Relaxed structures from a DFT study of interstitial Li at the coherent twin boundary on (111) in C (Fd-3m)

They can include metastable forms and reference structures, such as a clean host or a free molecule. Learned potentials proposed many of the starting structures, and made any amorphous part.

A guest at one site (C432Li, charge +1), relaxed in r2SCAN:
433
Lattice="7.5515 -4.3599 0 0 8.7197 0 0 0 37.0507" pbc="T T T"
C 3.776 -2.178 1.505
C 6.293 -2.178 1.505
C 0 0.002 1.505
C 2.517 0.002 1.505
C 5.034 0.002 1.505
C 1.259 2.182 1.505
C 3.776 2.182 1.505
C 6.293 2.182 1.505
C 0 4.362 1.505
C 2.517 4.362 1.505
C 5.034 4.362 1.505
C 1.259 6.541 1.505
C 5.034 -2.905 2.018
C 1.259 -0.725 2.018
C 3.775 -0.725 2.018
C 6.293 -0.725 2.018
C 0 1.455 2.018
C 2.517 1.455 2.018
C 5.034 1.455 2.018
C 1.259 3.635 2.018
C 3.776 3.635 2.018
C 6.293 3.635 2.018
C 0 5.815 2.018
C 2.517 5.815 2.018
C 5.034 -2.904 3.559
C 1.259 -0.725 3.56
C 3.775 -0.725 3.558
C 6.292 -0.724 3.559
C 0 1.455 3.56
C 2.517 1.455 3.56
C 5.035 1.456 3.559
C 1.259 3.635 3.558
C 3.776 3.636 3.559
C 6.293 3.635 3.558
C 0 5.814 3.559
C 2.517 5.814 3.559
C 6.292 -3.631 4.072
C 2.517 -1.452 4.072
C 5.033 -1.451 4.071
C 1.259 0.729 4.073
C 3.776 0.729 4.072
C 6.293 0.729 4.073
C -0.001 2.909 4.072
C 2.518 2.909 4.072
C 5.036 2.909 4.071
C 1.259 5.087 4.071
C 3.776 5.088 4.073
C 0 7.268 4.072
C 6.289 -3.63 5.612
C 5.031 -1.45 5.611
C 7.549 -1.449 5.612
C 1.259 0.729 5.616
C 3.779 0.73 5.612
C 6.293 0.729 5.614
C 2.52 2.911 5.612
C 5.037 2.91 5.611
C 1.259 5.085 5.611
C 3.776 5.089 5.614
C -0.001 7.265 5.612
C 2.518 7.265 5.612
C 3.775 -2.179 6.129
C 6.287 -2.174 6.122
C 2.52 0 6.123
C 5.035 0.003 6.129
C 7.55 0.002 6.129
C 1.259 2.186 6.123
C 3.782 2.186 6.122
C 6.293 2.181 6.129
C 2.518 4.362 6.129
C 5.034 4.363 6.129
C 7.548 4.36 6.123
C 1.259 6.535 6.122
C 6.271 -2.165 7.661
C 2.54 -0.011 7.658
C 5.036 0.005 7.672
C 7.548 0.003 7.672
C 1.259 2.208 7.658
C 3.798 2.195 7.661
C 6.294 2.179 7.672
C 7.529 4.349 7.658
C 2.52 4.363 7.672
C 5.032 4.364 7.672
C 1.259 6.517 7.662
C 3.775 6.539 7.672
C 7.499 -2.874 8.165
C 3.784 -0.729 8.192
C 6.289 -0.719 8.192
C 7.549 1.449 8.192
C 2.57 1.486 8.165
C 5.041 1.456 8.192
C 1.259 3.645 8.192
C 3.78 3.641 8.192
C 6.284 3.63 8.192
C 2.52 5.809 8.192
C 5.027 5.816 8.192
C 1.259 7.935 8.165
Li 1.259 0.729 8.978
C 7.499 -2.874 9.79
C 3.784 -0.729 9.763
C 6.289 -0.719 9.763
C 7.549 1.449 9.763
C 2.57 1.486 9.79
C 5.041 1.456 9.763
C 1.259 3.645 9.763
C 3.78 3.641 9.763
C 6.284 3.63 9.763
C 2.52 5.809 9.763
C 5.027 5.816 9.763
C 1.259 7.935 9.79
C 6.271 -2.165 10.294
C 2.54 -0.011 10.297
C 5.036 0.005 10.284
C 7.548 0.003 10.284
C 1.259 2.208 10.297
C 3.798 2.195 10.294
C 6.294 2.179 10.284
C 7.529 4.349 10.297
C 2.52 4.363 10.284
C 5.032 4.364 10.284
C 1.259 6.517 10.294
C 3.775 6.539 10.284
C 3.775 -2.179 11.826
C 6.287 -2.174 11.833
C 2.52 0 11.832
C 5.035 0.003 11.826
C 7.55 0.002 11.826
C 1.259 2.186 11.832
C 3.782 2.186 11.833
C 6.293 2.181 11.826
C 2.518 4.362 11.826
C 5.034 4.363 11.826
C 7.548 4.36 11.832
C 1.259 6.535 11.833
C 6.289 -3.63 12.343
C 5.031 -1.45 12.344
C 7.549 -1.449 12.343
C 1.259 0.729 12.339
C 3.779 0.73 12.343
C 6.293 0.729 12.341
C 2.52 2.911 12.343
C 5.037 2.91 12.344
C 1.259 5.085 12.344
C 3.776 5.089 12.341
C -0.001 7.265 12.343
C 2.518 7.265 12.343
C 6.292 -3.631 13.883
C 2.517 -1.452 13.883
C 5.033 -1.451 13.884
C 1.259 0.729 13.882
C 3.776 0.729 13.883
C 6.293 0.729 13.882
C -0.001 2.909 13.883
C 2.518 2.909 13.883
C 5.036 2.909 13.884
C 1.259 5.087 13.884
C 3.776 5.088 13.882
C 0 7.268 13.883
C 5.034 -2.904 14.396
C 1.259 -0.725 14.395
C 3.775 -0.725 14.397
C 6.292 -0.724 14.396
C 0 1.455 14.395
C 2.517 1.455 14.395
C 5.035 1.456 14.396
C 1.259 3.635 14.397
C 3.776 3.636 14.396
C 6.293 3.635 14.397
C 0 5.814 14.396
C 2.517 5.814 14.396
C 5.034 -2.905 15.937
C 1.259 -0.725 15.937
C 3.775 -0.725 15.937
C 6.293 -0.725 15.937
C 0 1.455 15.937
C 2.517 1.455 15.937
C 5.034 1.455 15.937
C 1.259 3.635 15.937
C 3.776 3.635 15.937
C 6.293 3.635 15.937
C 0 5.815 15.937
C 2.517 5.815 15.937
C 6.293 -2.178 16.45
C 1.259 2.182 16.45
C 3.776 2.182 16.45
C 1.259 6.541 16.45
C 3.776 -2.178 16.45
C 0 0.002 16.45
C 2.517 0.002 16.45
C 5.034 0.002 16.45
C 6.293 2.182 16.45
C 0 4.362 16.45
C 2.517 4.362 16.45
C 5.034 4.362 16.45
C 3.776 -2.178 17.991
C 6.293 -2.178 17.991
C 0 0.002 17.991
C 2.517 0.002 17.991
C 5.034 0.002 17.991
C 1.259 2.181 17.991
C 3.776 2.182 17.991
C 6.293 2.182 17.991
C 0 4.361 17.991
C 2.517 4.361 17.991
C 5.034 4.362 17.991
C 1.259 6.541 17.991
C 6.293 -3.632 18.504
C 2.517 -1.452 18.504
C 5.034 -1.452 18.504
C 1.259 0.728 18.504
C 3.776 0.728 18.504
C 6.293 0.728 18.504
C 0 2.908 18.504
C 2.517 2.908 18.504
C 5.034 2.908 18.504
C 1.259 5.088 18.504
C 3.776 5.088 18.504
C 0 7.268 18.504
C 6.293 -3.632 20.044
C 2.517 -1.452 20.044
C 5.034 -1.452 20.044
C 1.259 0.728 20.045
C 3.776 0.728 20.044
C 6.293 0.728 20.044
C 0 2.908 20.044
C 2.517 2.908 20.044
C 5.034 2.908 20.044
C 1.259 5.088 20.044
C 3.776 5.088 20.044
C 0 7.268 20.044
C 5.034 -2.905 20.558
C 1.259 -0.725 20.558
C 3.776 -0.725 20.557
C 6.293 -0.725 20.558
C 0 1.455 20.558
C 2.517 1.455 20.558
C 5.034 1.455 20.558
C 1.259 3.635 20.557
C 3.776 3.635 20.558
C 6.293 3.635 20.557
C 0 5.815 20.558
C 2.517 5.815 20.558
C 5.034 -2.905 22.098
C 1.259 -0.725 22.098
C 3.776 -0.725 22.098
C 6.293 -0.725 22.098
C 0 1.455 22.098
C 2.517 1.455 22.098
C 5.034 1.455 22.098
C 1.259 3.635 22.098
C 3.776 3.635 22.098
C 6.293 3.635 22.098
C 0 5.815 22.098
C 2.517 5.815 22.098
C 3.776 -2.179 22.611
C 6.293 -2.179 22.611
C 0 0.001 22.611
C 2.517 0.001 22.611
C 5.034 0.001 22.611
C 1.259 2.181 22.611
C 3.776 2.181 22.611
C 6.293 2.181 22.611
C 0 4.361 22.611
C 2.517 4.361 22.611
C 5.034 4.361 22.611
C 1.259 6.541 22.611
C 3.776 -2.179 24.152
C 6.293 -2.179 24.152
C 0 0.001 24.152
C 2.517 0.001 24.152
C 5.034 0.001 24.152
C 1.259 2.181 24.152
C 3.776 2.181 24.152
C 6.293 2.181 24.152
C 0 4.361 24.152
C 2.517 4.361 24.152
C 5.034 4.361 24.152
C 1.259 6.541 24.152
C 6.293 -3.632 24.665
C 2.517 -1.452 24.665
C 5.034 -1.452 24.665
C 1.259 0.728 24.665
C 3.776 0.728 24.665
C 6.293 0.728 24.665
C 0 2.908 24.665
C 2.517 2.908 24.665
C 5.034 2.908 24.665
C 1.259 5.088 24.665
C 3.776 5.088 24.665
C 0 7.268 24.665
C 6.293 -3.632 26.204
C 2.517 -1.452 26.204
C 5.034 -1.452 26.204
C 1.259 0.728 26.204
C 3.776 0.728 26.204
C 6.293 0.728 26.204
C 0 2.908 26.204
C 2.517 2.908 26.204
C 5.034 2.908 26.204
C 1.259 5.088 26.204
C 3.776 5.088 26.204
C 0 7.268 26.204
C 5.034 -2.905 26.721
C 1.259 -0.725 26.721
C 3.776 -0.725 26.721
C 6.293 -0.725 26.721
C 0 1.455 26.721
C 2.517 1.455 26.721
C 5.034 1.455 26.721
C 1.259 3.635 26.721
C 3.776 3.635 26.721
C 6.293 3.635 26.721
C 0 5.814 26.721
C 2.517 5.814 26.721
C 5.034 -2.905 28.285
C 1.259 -0.725 28.285
C 3.776 -0.725 28.285
C 6.293 -0.725 28.285
C 0 1.455 28.285
C 2.517 1.455 28.285
C 5.034 1.455 28.285
C 1.259 3.635 28.285
C 3.776 3.635 28.285
C 6.293 3.635 28.285
C 0 5.814 28.285
C 2.517 5.814 28.285
C 6.293 -3.632 28.802
C 2.517 -1.452 28.802
C 5.034 -1.452 28.802
C 1.259 0.728 28.802
C 3.776 0.728 28.802
C 6.293 0.728 28.802
C 0 2.908 28.802
C 2.517 2.908 28.802
C 5.034 2.908 28.802
C 1.259 5.088 28.802
C 3.776 5.088 28.802
C 0 7.268 28.802
C 6.293 -3.632 30.341
C 2.517 -1.452 30.341
C 5.034 -1.452 30.341
C 1.259 0.728 30.341
C 3.776 0.728 30.341
C 6.293 0.728 30.341
C 0 2.908 30.341
C 2.517 2.908 30.341
C 5.034 2.908 30.341
C 1.259 5.088 30.341
C 3.776 5.088 30.341
C 0 7.268 30.341
C 3.776 -2.179 30.854
C 6.293 -2.179 30.854
C 0 0.001 30.854
C 2.517 0.001 30.854
C 5.034 0.001 30.854
C 1.259 2.181 30.854
C 3.776 2.181 30.854
C 6.293 2.181 30.854
C 0 4.361 30.854
C 2.517 4.361 30.854
C 5.034 4.361 30.854
C 1.259 6.541 30.854
C 3.776 -2.179 32.395
C 6.293 -2.179 32.395
C 0 0.001 32.395
C 2.517 0.001 32.395
C 5.034 0.001 32.395
C 1.259 2.181 32.395
C 3.776 2.181 32.395
C 6.293 2.181 32.395
C 0 4.361 32.395
C 2.517 4.361 32.395
C 5.034 4.361 32.395
C 1.259 6.541 32.395
C 5.034 -2.905 32.908
C 1.259 -0.725 32.908
C 3.776 -0.725 32.908
C 6.293 -0.725 32.908
C 0 1.455 32.908
C 2.517 1.455 32.908
C 5.034 1.455 32.908
C 1.259 3.635 32.908
C 3.776 3.635 32.908
C 6.293 3.635 32.908
C 0 5.815 32.908
C 2.517 5.815 32.908
C 5.034 -2.905 34.448
C 1.259 -0.725 34.448
C 3.776 -0.725 34.448
C 6.293 -0.725 34.448
C 0 1.455 34.448
C 2.517 1.455 34.448
C 5.034 1.455 34.448
C 1.259 3.635 34.448
C 3.776 3.635 34.448
C 6.293 3.635 34.448
C 0 5.815 34.448
C 2.517 5.815 34.448
C 6.293 -3.632 34.961
C 2.517 -1.452 34.961
C 5.034 -1.452 34.961
C 1.259 0.728 34.961
C 3.776 0.728 34.961
C 6.293 0.728 34.961
C 0 2.908 34.961
C 2.517 2.908 34.961
C 5.034 2.908 34.961
C 1.259 5.088 34.961
C 3.776 5.088 34.961
C 0 7.268 34.961
C 6.293 -3.632 36.502
C 2.517 -1.452 36.502
C 5.034 -1.452 36.502
C 1.259 0.728 36.502
C 3.776 0.728 36.502
C 6.293 0.728 36.502
C 0 2.908 36.502
C 2.517 2.908 36.502
C 5.034 2.908 36.502
C 1.259 5.088 36.502
C 3.776 5.088 36.502
C 0 7.268 36.502
C 3.776 -2.178 37.015
C 6.293 -2.178 37.015
C 0 0.002 37.015
C 2.517 0.002 37.015
C 5.034 0.002 37.015
C 1.259 2.181 37.015
C 3.776 2.182 37.015
C 6.293 2.182 37.015
C 0 4.361 37.015
C 2.517 4.361 37.015
C 5.034 4.362 37.015
C 1.259 6.541 37.015

A guest at one site (C432Li, charge +1), relaxed in r2SCAN:
433
Lattice="7.5515 -4.3599 0 0 8.7197 0 0 0 37.0507" pbc="T T T"
C 3.776 -2.18 1.513
C 6.293 -2.18 1.513
C 0 0 1.513
C 2.517 0 1.513
C 5.034 0 1.513
C 1.259 2.18 1.513
C 3.776 2.18 1.513
C 6.293 2.18 1.513
C 0 4.36 1.513
C 2.517 4.36 1.513
C 5.034 4.36 1.513
C 1.259 6.54 1.513
C 5.034 -2.906 2.026
C 1.259 -0.726 2.026
C 3.776 -0.726 2.026
C 6.293 -0.726 2.026
C 0 1.454 2.026
C 2.517 1.454 2.026
C 5.034 1.454 2.026
C 1.259 3.633 2.026
C 3.776 3.633 2.026
C 6.293 3.633 2.026
C 0 5.813 2.026
C 2.517 5.813 2.026
C 5.034 -2.906 3.566
C 1.259 -0.726 3.566
C 3.776 -0.726 3.566
C 6.293 -0.726 3.566
C 0 1.454 3.566
C 2.517 1.454 3.566
C 5.034 1.454 3.566
C 1.259 3.633 3.566
C 3.776 3.633 3.566
C 6.293 3.633 3.566
C 0 5.813 3.566
C 2.517 5.813 3.566
C 6.293 -3.633 4.079
C 2.517 -1.453 4.079
C 5.034 -1.453 4.079
C 1.259 0.727 4.079
C 3.776 0.727 4.079
C 6.293 0.727 4.079
C 0 2.907 4.079
C 2.517 2.907 4.079
C 5.034 2.907 4.079
C 1.259 5.087 4.079
C 3.776 5.087 4.079
C 0 7.267 4.079
C 6.293 -3.633 5.619
C 2.517 -1.453 5.619
C 5.034 -1.453 5.619
C 1.259 0.727 5.619
C 3.776 0.727 5.619
C 6.293 0.727 5.619
C 0 2.907 5.619
C 2.517 2.907 5.619
C 5.034 2.907 5.619
C 1.259 5.087 5.619
C 3.776 5.087 5.619
C 0 7.267 5.619
C 3.776 -2.18 6.132
C 6.293 -2.18 6.132
C 0 0 6.132
C 2.517 0 6.132
C 5.034 0 6.132
C 1.259 2.18 6.132
C 3.776 2.18 6.132
C 6.293 2.18 6.132
C 0 4.36 6.132
C 2.517 4.36 6.132
C 5.034 4.36 6.132
C 1.259 6.54 6.132
C 3.776 -2.18 7.671
C 6.293 -2.18 7.671
C 0 0 7.671
C 2.517 0 7.671
C 5.034 0 7.671
C 1.259 2.18 7.671
C 3.776 2.18 7.671
C 6.293 2.18 7.671
C 0 4.36 7.671
C 2.517 4.36 7.671
C 5.034 4.36 7.671
C 1.259 6.54 7.671
C 5.034 -2.906 8.187
C 1.259 -0.726 8.187
C 3.776 -0.726 8.187
C 6.293 -0.726 8.187
C 0 1.454 8.187
C 2.517 1.454 8.187
C 5.034 1.454 8.187
C 1.259 3.634 8.187
C 3.776 3.633 8.187
C 6.293 3.633 8.187
C 0 5.813 8.187
C 2.517 5.813 8.187
C 5.034 -2.906 9.752
C 1.259 -0.726 9.752
C 3.776 -0.726 9.752
C 6.293 -0.726 9.752
C 0 1.454 9.752
C 2.517 1.454 9.752
C 5.034 1.454 9.752
C 1.259 3.634 9.752
C 3.776 3.633 9.752
C 6.293 3.633 9.752
C 0 5.813 9.752
C 2.517 5.813 9.752
C 3.776 -2.18 10.268
C 6.293 -2.18 10.268
C 0 0 10.268
C 2.517 0 10.268
C 5.034 0 10.268
C 1.259 2.18 10.268
C 3.776 2.18 10.268
C 6.293 2.18 10.268
C 0 4.36 10.268
C 2.517 4.36 10.268
C 5.034 4.36 10.268
C 1.259 6.54 10.268
C 3.776 -2.18 11.807
C 6.293 -2.179 11.807
C 0 0 11.807
C 2.517 0 11.807
C 5.034 0 11.807
C 1.259 2.18 11.807
C 3.775 2.18 11.807
C 6.293 2.18 11.807
C 0 4.361 11.807
C 2.517 4.36 11.807
C 5.034 4.36 11.807
C 1.259 6.54 11.807
C 6.293 -3.633 12.32
C 2.518 -1.453 12.32
C 5.034 -1.453 12.32
C 1.259 0.727 12.32
C 3.776 0.727 12.32
C 6.293 0.727 12.32
C 0 2.908 12.32
C 2.517 2.907 12.32
C 5.034 2.906 12.32
C 1.259 5.087 12.32
C 3.776 5.087 12.32
C 0 7.266 12.32
C 6.292 -3.632 13.86
C 2.519 -1.454 13.859
C 5.034 -1.453 13.861
C 1.259 0.727 13.86
C 3.776 0.727 13.861
C 6.293 0.727 13.861
C 0 2.909 13.859
C 2.517 2.907 13.861
C 5.033 2.906 13.859
C 1.259 5.087 13.861
C 3.776 5.086 13.861
C 0 7.266 13.86
C 5.033 -2.906 14.374
C 1.261 -0.728 14.37
C 3.777 -0.727 14.374
C 6.293 -0.725 14.374
C 0 1.456 14.37
C 2.518 1.454 14.374
C 5.034 1.453 14.374
C 1.259 3.634 14.374
C 3.775 3.633 14.374
C 6.29 3.632 14.37
C 0 5.812 14.374
C 2.518 5.813 14.374
C 5.032 -2.905 15.916
C 1.264 -0.73 15.908
C 3.777 -0.727 15.916
C 6.292 -0.725 15.916
C 0 1.46 15.908
C 2.519 1.455 15.916
C 5.033 1.452 15.916
C 1.259 3.635 15.916
C 3.774 3.633 15.916
C 6.287 3.63 15.908
C 0 5.811 15.916
C 2.518 5.812 15.916
C 3.775 -2.179 16.432
C 6.291 -2.176 16.427
C 0 0 16.397
C 2.522 0 16.427
C 5.034 0 16.432
C 1.261 2.184 16.427
C 3.777 2.181 16.432
C 6.29 2.176 16.427
C 0 4.359 16.432
C 2.517 4.36 16.432
C 5.03 4.36 16.427
C 1.261 6.536 16.427
C 0 0 17.894
C 3.773 -2.178 17.977
C 6.286 -2.168 17.97
C 2.53 0.001 17.97
C 5.034 0 17.977
C 1.265 2.191 17.97
C 3.778 2.182 17.977
C 6.287 2.169 17.97
C 0 4.358 17.977
C 2.517 4.36 17.977
C 5.021 4.36 17.97
C 1.265 6.529 17.97
C 6.256 -3.611 18.464
C 2.517 -1.453 18.494
C 5.029 -1.448 18.494
C 1.296 0.748 18.464
C 3.783 0.729 18.494
C 6.291 0.72 18.494
C 0 2.906 18.494
C 2.523 2.912 18.494
C 5.035 2.907 18.494
C 1.26 5.08 18.494
C 3.769 5.089 18.494
C 0 7.224 18.464
Li 0 0 19.521
C 2.528 -1.459 20.043
C 5.029 -1.445 20.041
C 3.785 0.727 20.041
C 6.289 0.719 20.041
C 0 2.92 20.043
C 2.522 2.915 20.041
C 5.023 2.9 20.043
C 1.263 5.079 20.041
C 3.766 5.087 20.041
C 6.225 -3.594 20.069
C 1.326 0.766 20.069
C 0 7.189 20.069
C 5.006 -2.89 20.569
C 1.295 -0.747 20.587
C 3.779 -0.723 20.56
C 6.289 -0.725 20.56
C 5.035 1.449 20.56
C 0 1.495 20.587
C 2.546 1.47 20.569
C 1.263 3.635 20.56
C 3.772 3.637 20.56
C 6.257 3.613 20.587
C 0 5.781 20.569
C 2.516 5.809 20.56
C 5.028 -2.902 22.112
C 1.265 -0.73 22.115
C 3.777 -0.726 22.105
C 6.292 -0.726 22.105
C 0 1.461 22.115
C 2.524 1.457 22.112
C 5.034 1.452 22.105
C 1.26 3.634 22.105
C 3.774 3.634 22.105
C 6.287 3.63 22.115
C 0 5.806 22.112
C 2.517 5.812 22.105
C 3.773 -2.178 22.622
C 6.289 -2.176 22.623
C 0 0 22.618
C 2.522 0.002 22.623
C 5.034 0 22.62
C 1.262 2.184 22.623
C 3.779 2.182 22.622
C 6.292 2.175 22.623
C 0 4.357 22.622
C 2.517 4.36 22.62
C 5.029 4.362 22.623
C 1.26 6.535 22.623
C 3.774 -2.179 24.163
C 6.291 -2.179 24.163
C 0 0 24.161
C 2.519 0.001 24.163
C 5.034 0 24.161
C 1.26 2.181 24.163
C 3.777 2.181 24.163
C 6.293 2.179 24.163
C 0 4.358 24.163
C 2.517 4.36 24.161
C 5.033 4.361 24.163
C 1.259 6.538 24.163
C 6.292 -3.633 24.675
C 2.517 -1.453 24.676
C 5.033 -1.452 24.676
C 1.259 0.727 24.675
C 3.777 0.727 24.676
C 6.293 0.726 24.676
C 0 2.907 24.676
C 2.518 2.907 24.676
C 5.034 2.907 24.676
C 1.259 5.086 24.676
C 3.775 5.087 24.676
C 0 7.266 24.675
C 6.293 -3.633 26.214
C 2.517 -1.453 26.215
C 5.034 -1.453 26.215
C 1.258 0.727 26.214
C 3.776 0.727 26.215
C 6.293 0.727 26.215
C 0 2.907 26.215
C 2.517 2.907 26.215
C 5.035 2.907 26.215
C 1.259 5.086 26.215
C 3.775 5.087 26.215
C 0 7.267 26.214
C 5.034 -2.906 26.731
C 1.258 -0.726 26.731
C 3.776 -0.726 26.731
C 6.293 -0.727 26.731
C 0 1.453 26.731
C 2.517 1.454 26.731
C 5.034 1.454 26.731
C 1.259 3.633 26.731
C 3.776 3.634 26.731
C 6.293 3.634 26.731
C 0 5.813 26.731
C 2.517 5.813 26.731
C 5.034 -2.906 28.295
C 1.258 -0.726 28.295
C 3.776 -0.726 28.295
C 6.293 -0.726 28.295
C 0 1.453 28.295
C 2.517 1.454 28.295
C 5.034 1.454 28.295
C 1.259 3.633 28.295
C 3.776 3.634 28.295
C 6.293 3.634 28.295
C 0 5.813 28.295
C 2.517 5.813 28.295
C 6.293 -3.633 28.812
C 2.517 -1.453 28.812
C 5.034 -1.453 28.812
C 1.259 0.727 28.812
C 3.776 0.727 28.812
C 6.293 0.727 28.812
C 0 2.907 28.812
C 2.517 2.907 28.812
C 5.034 2.907 28.812
C 1.259 5.087 28.812
C 3.776 5.087 28.812
C 0 7.267 28.812
C 6.293 -3.633 30.351
C 2.517 -1.453 30.351
C 5.034 -1.453 30.351
C 1.259 0.727 30.351
C 3.776 0.727 30.351
C 6.293 0.727 30.351
C 0 2.907 30.351
C 2.517 2.907 30.351
C 5.034 2.907 30.351
C 1.259 5.087 30.351
C 3.776 5.087 30.351
C 0 7.267 30.351
C 3.776 -2.18 30.864
C 6.293 -2.18 30.864
C 0 0 30.864
C 2.517 0 30.864
C 5.034 0 30.864
C 1.259 2.18 30.864
C 3.776 2.18 30.864
C 6.293 2.18 30.864
C 0 4.36 30.864
C 2.517 4.36 30.864
C 5.034 4.36 30.864
C 1.259 6.54 30.864
C 3.776 -2.18 32.404
C 6.293 -2.18 32.404
C 0 0 32.404
C 2.517 0 32.404
C 5.034 0 32.404
C 1.259 2.18 32.404
C 3.776 2.18 32.404
C 6.293 2.18 32.404
C 0 4.36 32.404
C 2.517 4.36 32.404
C 5.034 4.36 32.404
C 1.259 6.54 32.404
C 5.034 -2.906 32.917
C 1.259 -0.726 32.917
C 3.776 -0.726 32.917
C 6.293 -0.726 32.917
C 0 1.454 32.917
C 2.517 1.454 32.917
C 5.034 1.454 32.917
C 1.259 3.633 32.917
C 3.776 3.633 32.917
C 6.293 3.633 32.917
C 0 5.813 32.917
C 2.517 5.813 32.917
C 5.034 -2.906 34.457
C 1.259 -0.726 34.457
C 3.776 -0.726 34.457
C 6.293 -0.726 34.457
C 0 1.454 34.457
C 2.517 1.454 34.457
C 5.034 1.454 34.457
C 1.259 3.633 34.457
C 3.776 3.633 34.457
C 6.293 3.633 34.457
C 0 5.813 34.457
C 2.517 5.813 34.457
C 6.293 -3.633 34.97
C 2.517 -1.453 34.97
C 5.034 -1.453 34.97
C 1.259 0.727 34.97
C 3.776 0.727 34.97
C 6.293 0.727 34.97
C 0 2.907 34.97
C 2.517 2.907 34.97
C 5.034 2.907 34.97
C 1.259 5.087 34.97
C 3.776 5.087 34.97
C 0 7.267 34.97
C 6.293 -3.633 36.51
C 2.517 -1.453 36.51
C 5.034 -1.453 36.51
C 1.259 0.727 36.51
C 3.776 0.727 36.51
C 6.293 0.727 36.51
C 0 2.907 36.51
C 2.517 2.907 36.51
C 5.034 2.907 36.51
C 1.259 5.087 36.51
C 3.776 5.087 36.51
C 0 7.267 36.51
C 3.776 -2.18 37.023
C 6.293 -2.18 37.023
C 0 0 37.023
C 2.517 0 37.023
C 5.034 0 37.023
C 1.259 2.18 37.023
C 3.776 2.18 37.023
C 6.293 2.18 37.023
C 0 4.36 37.023
C 2.517 4.36 37.023
C 5.034 4.36 37.023
C 1.259 6.54 37.023
